Relaxed surfaces of CrPO4 (Cmcm)

Miller indices refer to the conventional cell with roughly a = 5.2 Å, b = 7.8 Å, c = 6.1 Å. A slab's termination, or an adsorbate's site, needn't be the most stable one. Unless it was free, the lattice is the bulk crystal's, which may come from another functional.

A (112) slab (12 Cr, 48 O and 12 P atoms), relaxed in r2SCAN+U:
72
Lattice="4.6708 0 0 1.0604 10.5947 0 0 0 30.156" pbc="T T F"
O 1.065 8.721 7.442
O 2.817 10.575 8.034
O 1.315 2.908 8.255
P 1.483 9.895 8.349
O 5.135 5.343 8.395
O 4.152 0.456 8.618
Cr 2.623 1.57 8.759
Cr 1.091 7.183 8.913
P 0.594 3.976 9.098
O 3.828 3.361 9.436
O 2.734 6.503 9.572
O 1.671 8.975 9.642
O 1.321 4.203 10.422
O 2.309 1.583 10.713
O 4.846 7.146 10.682
O 4.181 9.838 10.949
P 3.351 6.719 10.955
Cr 2.896 3.499 11.216
Cr 1.082 8.824 11.45
P 2.412 0.339 11.696
O 3.38 5.396 11.791
O 2.694 7.781 11.79
O 1.995 10.508 12.037
O 4.477 2.795 12.12
O 3.078 0.764 12.974
O 1.947 3.623 13.096
P 0.467 3.183 13.414
O 1.268 6.333 13.434
O 5.176 8.724 13.367
Cr 4.666 0.044 13.839
Cr 2.854 5.278 13.804
O 4.453 4.282 14.186
P 5.267 7.414 14.237
O 0.535 1.917 14.367
O 3.788 6.954 14.532
O 2.653 9.911 14.628
O 1.276 7.77 15.532
O 3.751 0.132 15.627
O 2.333 5.169 15.793
P 3.333 10.266 15.923
O 3.086 2.804 15.973
Cr 2.873 7.042 16.321
Cr 4.685 1.807 16.356
O 1.6 0.753 16.725
P 2.401 3.903 16.746
O 3.424 8.956 16.793
O 0.922 3.463 17.064
O 4.461 6.321 17.185
O 3.062 4.291 18.039
O 1.934 7.173 18.122
O 4.159 1.69 18.369
O 1.235 9.9 18.37
P 5.127 6.746 18.464
Cr 2.847 8.856 18.71
Cr 4.644 3.587 18.943
P 4.189 0.367 19.205
O 4.419 7.842 19.21
O 0.559 5.503 19.447
O 3.753 10.534 19.478
O 1.547 2.882 19.737
O 2.257 8.706 20.518
O 0.135 0.584 20.587
O 3.711 3.725 20.723
P 2.274 3.11 21.061
Cr 2.837 10.497 21.247
Cr 4.916 5.516 21.401
O 3.388 6.63 21.541
O 2.404 1.743 21.765
P 2.447 7.786 21.811
O 1.554 4.178 21.905
O 1.112 7.105 22.126
O 2.865 8.959 22.718

A (010) slab (12 Cr, 48 O and 12 P atoms), relaxed in r2SCAN+U:
72
Lattice="6.1658 0 0 0 10.3478 0 0 0 25.9469" pbc="T T F"
O 4.361 3.757 7.251
O 4.888 8.931 7.251
O 4.614 1.261 7.398
O 4.634 6.435 7.398
P 4.437 2.539 8.173
P 4.811 7.713 8.173
Cr 5.054 4.963 8.513
Cr 4.194 10.137 8.513
O 2.273 0.02 8.644
O 0.81 5.194 8.644
O 3.255 2.385 9.131
O 5.637 2.982 9.108
O 5.994 7.559 9.131
O 3.612 8.156 9.108
O 5.994 0.01 9.326
O 3.254 5.184 9.326
P 1.263 0.016 9.756
P 1.82 5.19 9.756
O 1.442 1.299 10.689
O 1.557 3.931 10.703
O 1.641 6.473 10.689
O 1.526 9.105 10.703
Cr 3.03 2.585 11.011
Cr 6.127 2.652 10.988
Cr 0.053 7.759 11.011
Cr 3.122 7.826 10.988
O 4.6 1.295 11.287
O 4.598 3.935 11.319
O 4.649 6.469 11.287
O 4.65 9.109 11.319
P 4.635 0.036 12.249
P 4.614 5.21 12.249
O 0.274 2.618 12.897
O 2.805 2.641 12.931
O 0.278 7.815 12.931
O 2.809 7.792 12.897
O 3.359 0.034 13.045
O 5.89 5.208 13.045
O 5.891 0.049 13.074
O 3.357 5.223 13.074
P 1.531 2.622 13.725
P 1.552 7.796 13.725
O 1.547 1.347 14.654
O 1.494 3.878 14.691
O 1.536 6.521 14.654
O 1.589 9.052 14.691
Cr 0.04 0.06 14.986
Cr 3.043 5.234 14.986
Cr 6.11 5.17 14.964
Cr 3.139 10.344 14.964
O 4.614 1.342 15.264
O 4.526 3.883 15.281
O 4.634 6.516 15.264
O 4.723 9.057 15.281
P 4.348 2.599 16.212
P 4.9 7.773 16.212
O 2.914 2.594 16.642
O 0.169 7.768 16.642
O 0.156 4.984 16.847
O 2.927 10.158 16.847
O 0.539 0.382 16.864
O 2.544 5.556 16.864
O 5.361 2.602 17.322
O 3.888 7.776 17.322
Cr 1.114 2.363 17.456
Cr 1.969 7.537 17.456
P 1.344 5.119 17.8
P 1.739 10.293 17.8
O 1.519 3.837 18.569
O 1.564 9.011 18.569
O 1.804 1.162 18.725
O 1.279 6.336 18.725

A (111) slab (12 Cr, 48 O and 12 P atoms), relaxed in r2SCAN+U:
72
Lattice="7.7352 0 0 -2.1801 9.0837 0 0 0 24.874" pbc="T T F"
O 4.525 3.515 7.062
O 3.813 7.892 7.189
Cr 6.066 4.135 8.034
O 6.188 6.03 8.033
O 6.612 2.237 8.09
O 1.47 8.364 8.092
O 2.324 3.898 8.184
P 3.717 3.363 8.345
P 2.959 8.001 8.366
O -1.24 8.374 8.841
Cr 2.444 0.428 8.975
O 3.792 1.928 8.951
O 2.89 6.499 9.081
O -0.095 4.008 9.238
Cr 1.4 5.257 9.183
P -1.165 6.911 9.218
O 1.142 1.819 9.336
P -0.209 2.419 9.292
O 4.593 4.245 9.346
O 3.463 8.9 9.519
O 0.239 6.627 9.741
O 5.623 6.631 10.47
Cr 4.893 1.163 10.589
O 6.709 2.102 10.592
Cr 3.861 5.754 10.601
O 3.127 0.203 10.817
O 2.105 4.725 10.899
O 4.141 2.687 11.576
O 0.827 0.427 11.733
O 3.085 7.151 11.67
O -0.224 4.987 11.78
P 2.238 0.073 12.119
P 1.169 4.598 12.183
O 5.805 0.428 12.291
O 4.763 5.002 12.285
Cr -1.43 6.339 12.408
Cr -0.381 1.744 12.462
O 1.16 3.081 12.586
O 0.119 7.655 12.58
P 4.754 3.485 12.688
P 3.685 8.01 12.752
O 6.148 3.096 13.09
O 5.096 7.656 13.137
O 2.839 0.931 13.2
O 1.782 5.396 13.294
O 3.819 3.357 13.972
O 2.796 7.88 14.054
Cr 2.062 2.329 14.269
O -0.785 5.981 14.278
Cr 1.031 6.92 14.282
O 0.3 1.451 14.4
O 5.685 1.456 15.13
O 0.28 8.266 15.351
O 1.331 3.838 15.525
O 4.781 6.264 15.534
O 6.018 4.075 15.632
P 6.133 5.664 15.578
P 7.089 1.172 15.653
Cr 4.524 2.825 15.687
O 3.033 1.584 15.789
O 2.131 6.155 15.919
Cr 3.479 7.655 15.895
O 4.983 8.793 16.03
P 2.965 0.082 16.505
P 2.207 4.719 16.525
O 3.6 4.185 16.686
O -0.264 2.052 16.837
Cr -0.142 3.948 16.836
O -0.688 5.846 16.78
O 2.273 8.802 16.778
O 2.111 0.191 17.682
O 1.399 4.568 17.808

A (011) slab (20 Cr, 80 O and 20 P atoms), relaxed in r2SCAN+U:
120
Lattice="10.3478 0 0 -5.1739 9.9254 0 0 0 26.0685" pbc="T T F"
O -0.002 5.277 7.002
O 5.172 5.276 7.002
O -3.917 7.962 7.226
O -1.258 7.966 7.226
O 1.257 7.962 7.226
O 3.916 7.966 7.226
O 0.003 0.23 7.29
O 5.177 0.23 7.29
P 0 8.645 7.751
P 5.174 8.645 7.751
Cr -2.587 7 8.18
Cr 2.587 7 8.18
Cr 0.001 1.726 8.374
Cr 5.175 1.726 8.374
P -0.001 5.023 8.445
P 5.173 5.023 8.446
O -0.002 3.543 8.87
O 5.172 3.542 8.87
O -1.29 5.671 9.153
O 1.29 5.67 9.152
O 3.883 5.671 9.153
O 6.464 5.67 9.152
O 0 8.621 9.284
O 5.174 8.621 9.284
O 1.327 1.079 9.609
O 3.848 1.08 9.608
O 6.501 1.079 9.609
O 9.022 1.08 9.608
O 2.586 3.231 9.577
O 7.76 3.231 9.577
O -2.587 8.235 9.616
O 2.587 8.235 9.616
P 2.588 1.856 10.167
P 7.761 1.856 10.167
Cr 2.587 4.949 10.508
Cr 7.761 4.949 10.508
Cr 0.001 9.864 10.688
Cr 5.175 9.864 10.688
P -2.587 8.018 11.104
P 2.587 8.018 11.104
O -2.587 6.585 11.543
O 2.587 6.585 11.543
O 2.588 1.707 11.654
O 7.762 1.708 11.654
O -3.843 8.757 11.713
O -1.33 8.757 11.713
O 1.331 8.757 11.713
O 3.844 8.757 11.713
O -1.274 4.176 11.93
O 1.273 4.175 11.93
O 3.9 4.176 11.93
O 6.447 4.175 11.93
O 0 6.345 12.035
O 5.174 6.345 12.035
O 0.001 1.323 12.059
O 5.174 1.323 12.059
P 0 4.912 12.505
P 5.174 4.912 12.505
Cr 2.587 3.048 13.034
Cr 7.761 3.048 13.034
Cr 0 8.01 13.034
Cr 5.174 8.01 13.034
P 0 1.183 13.563
P 5.174 1.183 13.563
O -0.001 4.772 14.009
O 5.173 4.772 14.009
O 0 9.675 14.033
O 5.174 9.675 14.033
O 1.274 1.919 14.138
O 3.901 1.92 14.138
O 6.448 1.919 14.138
O 9.075 1.92 14.138
O 2.586 4.388 14.414
O 7.759 4.388 14.414
O -1.331 7.263 14.356
O 1.33 7.264 14.356
O 3.843 7.263 14.356
O 6.504 7.264 14.356
O -2.587 9.435 14.526
O 2.587 9.435 14.526
P -2.587 8.002 14.964
P 2.587 8.002 14.964
Cr -0.001 6.157 15.381
Cr 5.173 6.157 15.381
Cr 2.587 1.146 15.56
Cr 7.761 1.146 15.56
P 2.586 4.239 15.901
P 7.76 4.239 15.901
O 2.588 2.864 16.491
O 7.761 2.864 16.491
O -1.327 5.016 16.459
O 1.326 5.015 16.46
O 3.847 5.016 16.459
O 6.5 5.015 16.46
O -2.587 7.786 16.453
O 2.587 7.786 16.453
O 0 7.4 16.784
O 5.174 7.4 16.784
O 1.29 0.424 16.915
O 3.883 0.425 16.917
O 6.464 0.424 16.915
O 9.057 0.425 16.917
O 0.001 2.553 17.198
O 5.175 2.553 17.199
P 0.001 1.072 17.623
P 5.175 1.072 17.623
Cr -0.001 4.369 17.694
Cr 5.173 4.369 17.694
Cr -2.587 9.02 17.889
Cr 2.587 9.02 17.889
P 0 7.375 18.317
P 5.174 7.375 18.317
O -0.003 5.865 18.779
O 5.171 5.865 18.779
O -3.916 8.055 18.843
O -1.257 8.058 18.843
O 1.258 8.054 18.843
O 3.917 8.059 18.843
O 0.002 0.819 19.067
O 5.176 0.819 19.067
